Relaxed surfaces of AgSbGe2Te4 (Pm)

Miller indices refer to the conventional cell with roughly a = 7.4 Å, b = 4.2 Å, c = 7.5 Å, beta = 109.5°. A slab's termination, or an adsorbate's site, needn't be the most stable one. Unless it was free, the lattice is the bulk crystal's, which may come from another functional.

A (001) slab (2 Ag, 4 Ge, 2 Sb and 8 Te atoms), relaxed in r2SCAN with the first 8 atoms held:
16
Lattice="4.2586 0 0 0 7.418 0 0 0 26.7898" pbc="T T F"
Sb 0 2.44 10.7
Ge 2.129 6.16 10.857
Te 0 7.325 12.342
Te 2.129 3.84 12.412
Ag 0 4.822 14.378
Ge 2.129 1.162 14.526
Te 0 2.38 15.927
Te 2.129 6.172 15.906
Ge 2.129 3.69 6.984
Ag 0 7.367 7.812
Te 0 4.778 8.4
Te 2.129 1.468 8.517
Sb 0 7.312 18.028
Ge 2.129 3.628 18.128
Te 2.129 1.244 19.617
Te 0 4.804 19.577

A (10-1) slab (3 Ag, 6 Ge, 3 Sb and 12 Te atoms), relaxed in r2SCAN with the first 8 atoms held:
24
Lattice="4.2586 0 0 0 8.6664 0 0 0 29.9411" pbc="T T F"
Ag 0 4.47 13.344
Sb 0 0.184 13.432
Te 2.129 2.447 13.606
Te 2.129 6.649 13.632
Ge 2.129 2.241 16.373
Ge 2.129 6.636 16.425
Te 0 0.399 16.597
Te 0 4.754 16.558
Te 2.129 6.681 7.346
Sb 0 4.33 7.41
Te 2.129 2.149 7.487
Ag 0 8.617 7.528
Ge 2.129 6.537 10.116
Ge 2.129 2.135 10.316
Te 0 4.61 10.319
Te 0 0.28 10.425
Te 2.129 2.501 19.645
Te 2.129 6.949 19.59
Ag 0 0.27 19.745
Sb 0 4.68 19.658
Ge 2.129 2.354 22.413
Ge 2.129 6.78 22.353
Te 0 4.942 22.642
Te 0 0.576 22.653

A (111) slab (4 Ag, 8 Ge, 4 Sb and 16 Te atoms), relaxed in r2SCAN with the first 16 atoms held:
32
Lattice="8.5535 0 0 -0.1012 8.7297 0 0 0 23.7493" pbc="T T F"
Te 2.039 6.414 10.237
Te 2.201 1.993 10.276
Te 6.406 2.034 10.253
Sb 4.237 4.347 10.34
Ag 8.523 0.068 10.371
Ge -0.031 4.473 10.434
Te 6.511 6.409 10.369
Ge 4.29 0.176 10.476
Te 8.472 4.312 13.273
Te -0.02 8.621 13.312
Te 4.184 8.661 13.29
Sb 2.116 2.245 13.376
Te 4.39 4.307 13.405
Ag 6.302 6.696 13.408
Ge 6.403 2.371 13.47
Ge 2.068 6.804 13.513
Te 4.317 4.14 7.33
Ag 2.091 2.353 7.416
Te 0.111 8.6 7.437
Ge 6.432 2.373 7.504
Te 8.475 4.187 7.499
Ge 2.109 6.694 7.499
Sb 6.413 6.651 7.452
Te 4.124 8.58 7.506
Ge 4.307 0.23 16.091
Ge -0.028 4.663 16.089
Sb 8.479 0.062 16.271
Te 6.341 2.113 16.284
Ag 4.116 4.556 16.252
Te 6.433 6.387 16.294
Te 2.04 6.487 16.289
Te 2.322 2.109 16.404

A (110) slab (3 Ag, 6 Ge, 3 Sb and 12 Te atoms), relaxed in r2SCAN with the first 8 atoms held:
24
Lattice="7.6212 0 0 2.4932 8.1821 0 0 0 24.4885" pbc="T T F"
Te 7.434 6.761 10.836
Te 6.178 2.47 10.959
Ge 3.934 1.05 11.824
Sb 5.036 5.195 11.791
Te 2.358 3.743 12.676
Te 3.557 7.773 12.713
Ag 7.7 2.224 13.602
Ge 9.07 6.233 13.652
Te 6.305 0.196 7.304
Te 7.725 4.366 7.403
Sb 5.391 2.763 8.163
Ge 6.655 6.871 8.159
Te 3.691 5.473 9.195
Te 2.581 1.489 9.355
Ag 2.804 8.092 9.568
Ge 1.506 3.957 9.802
Te 4.94 0.774 14.706
Te 5.957 4.667 14.701
Ge 3.667 3.263 15.177
Sb 4.802 7.47 15.362
Ag 8.21 3.781 15.972
Te 2.236 5.971 16.394
Te 0.882 1.37 17.05
Ge 6.121 0.115 17.181
